Relaxed surfaces of TaHf2C2N (Immm)

Miller indices refer to the conventional cell with roughly a = 3.2 Å, b = 4.5 Å, c = 9.7 Å. A slab's termination, or an adsorbate's site, needn't be the most stable one. Unless it was free, the lattice is the bulk crystal's, which may come from another functional.

A (010) slab (10 C, 10 Hf, 5 N and 5 Ta atoms), relaxed in r2SCAN:
30
Lattice="3.2039 0 0 0 9.6302 0 0 0 24.1154" pbc="T T F"
C 1.602 1.556 7.456
N 1.602 4.815 7.539
C 1.602 8.075 7.456
Hf 0 3.162 7.565
Hf 0 6.468 7.565
Ta 0 0 7.713
C 0 3.247 9.748
C 0 6.383 9.748
N 0 0 9.809
Hf 1.602 1.645 9.805
Ta 1.602 4.815 9.775
Hf 1.602 7.985 9.805
Ta 0 0 12.058
C 1.602 1.575 12.058
Hf 0 3.194 12.058
N 1.602 4.815 12.058
Hf 0 6.436 12.058
C 1.602 8.055 12.058
N 0 0 14.307
Hf 1.602 1.645 14.31
Ta 1.602 4.815 14.341
Hf 1.602 7.985 14.31
C 0 3.247 14.367
C 0 6.383 14.367
Ta 0 0 16.402
Hf 0 3.162 16.55
N 1.602 4.815 16.577
Hf 0 6.468 16.55
C 1.602 1.556 16.659
C 1.602 8.075 16.659

A (103) slab (10 C, 10 Hf, 5 N and 5 Ta atoms), relaxed in r2SCAN:
30
Lattice="4.5577 0 0 -2.2789 6.8031 0 0 0 24.1186" pbc="T T F"
C 0 2.212 7.463
C 2.279 4.595 7.474
Hf 2.279 2.264 7.59
Hf 0 4.551 7.597
N 0 6.782 7.586
Ta 2.279 6.79 7.708
Hf 2.279 0.046 9.848
Hf 0 2.281 9.816
C 2.279 2.294 9.787
N 0 4.547 9.75
Ta 2.279 4.507 9.805
C 2.279 6.779 9.768
C 2.279 4.529 12.023
Hf 2.279 6.795 12.03
C 2.279 0.024 12.095
N 0 2.276 12.059
Ta 2.279 2.276 12.059
Hf 0 4.561 12.089
Ta 2.279 0.046 14.314
Hf 0 2.272 14.302
C 2.279 2.259 14.332
Hf 2.279 4.506 14.271
N 0 0.006 14.369
C 0 4.577 14.351
Ta 0 4.566 16.41
Hf 0 0.002 16.522
Hf 2.279 2.289 16.529
N 2.279 4.574 16.533
C 0 6.761 16.645
C 0 2.341 16.655
